Relaxed surfaces of GaAsBeTe (P2221)

Miller indices refer to the conventional cell with roughly a = 11.3 Å, b = 11.3 Å, c = 5.6 Å. A slab's termination, or an adsorbate's site, needn't be the most stable one. Unless it was free, the lattice is the bulk crystal's, which may come from another functional.

A (110) slab (16 As, 16 Be, 16 Ga and 16 Te atoms), relaxed in r2SCAN+rVV10:
64
Lattice="5.6383 0 0 0 15.9559 0 0 0 28.475" pbc="T T F"
As 1.476 7.062 7.016
As 1.447 11.066 7.01
Te 1.505 3.001 7.089
Te 1.495 14.956 7.091
Be 0.378 0.992 7.718
Ga 0.297 9.078 7.691
Be 0.409 12.881 7.668
Ga 0.22 5.188 7.783
Ga 2.618 10.916 9.134
Te 4.195 1.054 9.231
Be 2.819 3.085 9.191
Ga 2.699 6.99 9.175
Te 4.241 13.044 9.234
Be 2.783 15.013 9.168
As 4.046 4.948 9.316
As 4.119 8.985 9.298
Be 5.588 1.04 11.248
Te 1.425 2.993 11.236
As 1.347 7.023 11.239
As 1.269 11.083 11.192
Be 0.041 12.957 11.224
Te 1.374 15.002 11.207
Ga 5.442 5.11 11.348
Ga 5.575 9.027 11.292
Ga 2.764 10.846 13.065
Te 4.105 1.076 13.189
Ga 2.878 6.951 13.159
Te 4.175 13.097 13.162
Be 2.752 3.155 13.33
As 4.255 8.97 13.34
Be 2.676 15.053 13.264
As 4.16 4.909 13.387
As 1.341 3.182 15.088
Be 5.571 4.936 15.145
As 1.436 15.077 15.135
Be 5.495 8.994 15.211
Ga 0.059 1.14 15.316
Te 1.285 7.015 15.286
Te 1.356 10.95 15.313
Ga 5.584 13.201 15.41
Ga 2.623 2.981 17.127
As 4.166 1.068 17.236
Te 4.244 5.098 17.239
Be 2.769 7.051 17.227
Ga 2.756 15.02 17.183
Te 4.193 9.044 17.268
Be 2.86 11.09 17.25
As 4.088 12.964 17.283
As 1.227 3.143 19.159
Te 1.376 7.037 19.244
Te 1.422 11.003 19.241
As 1.3 15.061 19.177
Ga 5.518 1.101 19.3
Be 0 5.006 19.284
Be 5.602 9.034 19.307
Ga 5.437 13.131 19.341
Ga 3.039 2.903 20.692
Be 3.197 7.099 20.757
Be 3.228 11.165 20.807
Ga 3.116 14.969 20.784
Te 4.324 5.09 21.386
Te 4.314 9.091 21.384
As 4.295 1.029 21.459
As 4.267 12.981 21.465

A (110) slab (16 As, 16 Be, 16 Ga and 16 Te atoms), relaxed in r2SCAN+rVV10:
64
Lattice="5.6383 0 0 0 15.9559 0 0 0 28.3324" pbc="T T F"
As 1.426 11.077 6.906
Te 1.485 2.989 7.033
As 1.521 7.018 6.952
Te 1.427 14.991 7.013
Be 0.291 1.023 7.65
Ga 0.37 9.039 7.626
Be 0.407 12.908 7.59
Ga 0.221 5.158 7.751
Ga 2.758 10.864 8.898
Ga 2.872 6.973 9.025
Te 4.075 1.072 9.135
Te 4.172 13.101 9.089
Be 2.633 15.042 9.149
Be 2.723 3.138 9.224
As 4.118 4.912 9.348
As 4.245 8.982 9.275
As 1.346 3.176 11.029
Be 5.572 4.938 11.101
Be 5.499 9.004 11.147
As 1.439 15.07 11.072
Te 1.296 7.02 11.211
Te 1.376 10.954 11.227
Ga 0.056 1.133 11.273
Ga 5.585 13.188 11.358
Ga 2.632 2.98 13.077
Ga 2.755 15.012 13.132
As 4.165 1.06 13.19
Te 4.232 5.101 13.161
Be 2.763 7.06 13.168
Te 4.171 9.053 13.176
Be 2.846 11.095 13.193
As 4.08 12.964 13.23
As 1.261 3.143 15.103
Be 0.027 5.012 15.14
As 1.345 15.047 15.142
Ga 5.575 1.095 15.201
Te 1.352 7.054 15.156
Be 5.582 9.046 15.165
Te 1.413 11.005 15.171
Ga 5.452 13.127 15.255
Ga 2.766 2.918 16.975
Te 4.195 5.152 17.105
Te 4.115 9.087 17.122
Ga 2.875 14.974 17.06
Be 2.68 7.103 17.185
Be 2.752 11.169 17.232
As 4.258 1.037 17.26
As 4.165 12.931 17.304
As 1.299 11.195 18.985
As 1.426 7.124 19.057
Be 5.542 12.969 19.109
Be 5.453 1.064 19.183
Te 1.353 3.006 19.244
Te 1.256 15.035 19.197
Ga 0.052 9.134 19.307
Ga 5.577 5.243 19.434
Ga 3.04 10.948 20.581
Be 3.227 3.198 20.742
Ga 3.189 7.067 20.707
Be 3.11 15.084 20.683
Te 4.246 1.115 21.319
Te 4.304 13.118 21.299
As 4.245 5.03 21.426
As 4.34 9.088 21.38

A (021) slab (24 As, 24 Be, 24 Ga and 24 Te atoms), relaxed in r2SCAN+rVV10 with the first 32 atoms held:
96
Lattice="11.3091 0 0 0 15.9328 0 0 0 24.471" pbc="T T F"
As 0 15.788 11.113
Te 5.655 3.887 11.162
As 0 3.971 11.246
Ga 3.991 5.956 11.24
Ga 9.874 5.956 11.24
As 0 7.942 11.234
Be 4.175 9.995 11.172
Ga 10.009 10.027 11.152
Te 5.655 11.927 11.236
Be 4.249 13.923 11.24
Be 10.055 13.923 11.24
Te 5.655 15.918 11.244
Be 4.175 1.918 11.308
Ga 10.009 1.886 11.328
Te 5.655 8.026 11.318
As 0 12.058 11.367
Ga 1.3 0.066 13.145
As 2.839 1.968 13.105
Te 8.467 13.93 13.149
Be 7.134 0.046 13.177
As 8.47 1.843 13.23
Ga 1.435 3.961 13.231
Ga 7.318 3.961 13.231
As 8.47 6.079 13.233
Te 2.842 10.018 13.221
Be 1.254 11.928 13.231
Be 7.06 11.928 13.231
Te 2.842 13.837 13.242
Ga 1.3 7.857 13.318
Be 7.134 7.876 13.286
Te 8.467 9.925 13.314
As 2.839 5.954 13.358
As 0.095 3.856 7.022
As 0.137 7.939 7.038
Te 5.668 7.853 7
Te 5.762 0.004 7.078
Te 5.686 3.98 7.091
As 0.258 11.924 7.051
Te 5.806 12.022 7.074
As 0.262 0.171 7.155
Ga 10.521 14.058 7.6
Be 4.601 1.966 7.727
Be 10.41 1.965 7.669
Ga 10.299 5.88 7.67
Ga 10.295 9.965 7.678
Be 4.614 13.99 7.722
Be 4.476 5.892 7.771
Ga 4.421 9.986 7.787
Te 8.46 1.986 9.127
Ga 1.266 4.042 9.123
Be 7.097 4.023 9.111
Be 1.201 0.01 9.197
As 8.43 5.826 9.231
As 2.799 5.955 9.152
Ga 1.361 7.925 9.176
Ga 7.291 7.944 9.18
As 8.441 10.074 9.225
Be 7.116 11.888 9.23
Be 7.046 15.921 9.184
Te 2.819 1.893 9.287
Ga 1.267 11.876 9.295
Te 8.465 13.92 9.293
Te 2.84 14.023 9.268
As 2.761 9.929 9.447
As 11.258 11.801 15.064
Ga 4.007 1.923 15.235
As 11.209 3.944 15.153
Be 4.15 6.001 15.201
Ga 9.955 6.055 15.203
Te 5.639 7.941 15.231
Te 5.674 15.808 15.182
As 11.265 15.898 15.199
Ga 9.791 1.935 15.315
Te 5.643 4.03 15.324
As 11.268 8.084 15.327
Be 10.01 9.946 15.318
Be 4.25 9.952 15.269
Te 5.668 11.939 15.257
Ga 9.95 13.822 15.405
Be 4.145 13.87 15.354
Ga 1.715 12.086 16.622
Ga 1.665 3.798 16.737
Be 1.66 7.962 16.659
Ga 1.799 15.835 16.736
Be 7.449 7.969 16.787
Be 7.525 12.017 16.783
Be 7.492 3.831 16.856
Ga 7.705 15.88 16.957
Te 2.889 6.018 17.342
Te 2.936 9.867 17.343
Te 8.601 9.952 17.361
As 3.055 13.906 17.351
As 2.957 1.918 17.453
As 8.645 2.077 17.472
Te 8.516 5.929 17.458
As 8.667 13.767 17.476

A (201) slab (24 As, 24 Be, 24 Ga and 24 Te atoms), relaxed in r2SCAN+rVV10 with the first 32 atoms held:
96
Lattice="11.2558 0 0 0 15.9705 0 0 0 24.5858" pbc="T T F"
Ga 0 3.145 11.123
Be 5.628 7.074 11.186
As 1.497 12.896 11.228
Te 6.984 12.914 11.242
Te 1.517 0.972 11.299
Te 7.04 0.972 11.299
Be 5.628 2.962 11.305
Ga 0 6.946 11.314
As 1.398 8.957 11.299
As 6.856 8.957 11.299
Ga 0 10.969 11.284
Be 5.628 14.952 11.293
As 1.497 5.019 11.37
Te 6.984 5.001 11.356
Be 5.628 10.841 11.411
Ga 0 14.77 11.475
Ga 8.442 8.945 13.127
Be 2.805 4.944 13.187
As 9.759 6.885 13.241
Be 8.451 0.859 13.28
Te 4.215 2.963 13.295
Te 9.739 2.963 13.295
Be 8.451 5.067 13.31
Te 4.272 6.898 13.259
Ga 2.813 9.12 13.302
As 4.4 10.948 13.295
As 9.858 10.948 13.295
Ga 2.813 12.776 13.288
Te 4.272 14.998 13.331
As 9.759 15.011 13.349
Be 2.805 0.981 13.403
Ga 8.442 12.951 13.463
As 1.739 1.105 7.13
As 1.589 4.999 7.107
As 6.984 5.014 7.083
As 1.571 8.911 7.071
Te 7.011 8.904 7.092
Te 1.605 12.886 7.148
Te 7.11 12.942 7.119
Te 7.148 1.018 7.16
Be 6.102 3.136 7.701
Be 5.987 10.938 7.749
Ga 0.512 15.174 7.708
Ga 0.404 3.013 7.769
Be 5.914 6.8 7.786
Ga 0.342 6.946 7.753
Ga 0.232 10.713 7.843
Be 6.038 14.974 7.766
Ga 8.383 4.962 9.004
Be 2.806 0.978 9.139
Be 8.425 1.093 9.24
As 9.749 2.91 9.232
Be 8.401 12.84 9.198
Te 4.281 2.917 9.277
Ga 2.788 5.131 9.271
As 4.361 6.967 9.33
As 9.793 6.96 9.33
Ga 2.776 8.794 9.254
Te 4.207 14.949 9.297
Te 9.716 14.945 9.293
Ga 8.361 8.96 9.389
Te 4.242 11.012 9.362
As 9.698 11.025 9.362
Be 2.776 12.959 9.366
As 1.421 0.91 15.165
Ga 11.168 7.144 15.202
Be 5.592 11.044 15.222
As 1.325 12.914 15.233
Te 6.983 0.921 15.26
Be 5.636 2.976 15.319
Te 1.494 4.979 15.254
Te 7.044 4.968 15.327
As 1.44 9.007 15.326
As 6.84 12.928 15.317
Ga 11.194 14.927 15.349
Be 5.6 6.96 15.357
Te 6.967 8.987 15.358
Ga 11.154 10.901 15.419
Be 5.633 14.813 15.445
Ga 11.238 2.828 15.552
Ga 3.182 0.763 16.773
Be 3.246 4.986 16.842
Be 3.073 8.929 16.755
Ga 8.728 12.855 16.819
Ga 3.147 13.073 16.775
Be 8.862 4.855 16.871
Be 8.813 9.082 16.873
Ga 8.99 0.948 16.989
Te 4.291 6.992 17.446
Te 4.316 10.858 17.403
Te 4.381 2.999 17.459
Te 9.873 6.97 17.5
As 9.908 10.871 17.505
As 10.034 14.827 17.521
As 4.499 14.897 17.458
As 9.966 3.063 17.582

A (010) slab (8 As, 8 Be, 8 Ga and 8 Te atoms), relaxed in r2SCAN+rVV10:
32
Lattice="5.6383 0 0 0 11.3091 0 0 0 25.5158" pbc="T T F"
As 1.276 0.14 8.336
Be 2.721 9.971 8.265
Te 4.327 2.793 8.418
Te 1.322 5.722 8.393
Te 4.272 8.341 8.382
Be 2.455 3.905 9.183
Ga 2.826 1.173 9.92
Be 0.076 4.217 9.882
Be 2.729 7.08 9.89
Ga 0.171 9.963 9.931
As 1.434 2.853 11.182
Te 4.273 5.676 11.244
As 1.567 8.433 11.272
As 4.311 11.235 11.408
Ga 0.03 1.458 12.723
Ga 2.889 4.009 12.742
Ga 0.07 7.3 12.774
Ga 2.849 9.852 12.793
As 1.492 0.074 14.108
As 4.386 2.876 14.244
Te 1.454 5.633 14.272
As 4.253 8.456 14.334
Ga 2.99 1.346 15.584
Be 5.548 4.229 15.626
Be 2.895 7.092 15.633
Ga 0.007 10.136 15.596
Be 5.274 7.404 16.332
Te 1.453 2.968 17.134
Te 4.141 5.587 17.123
Te 1.508 8.516 17.098
As 4.095 11.169 17.18
Be 5.54 1.339 17.251
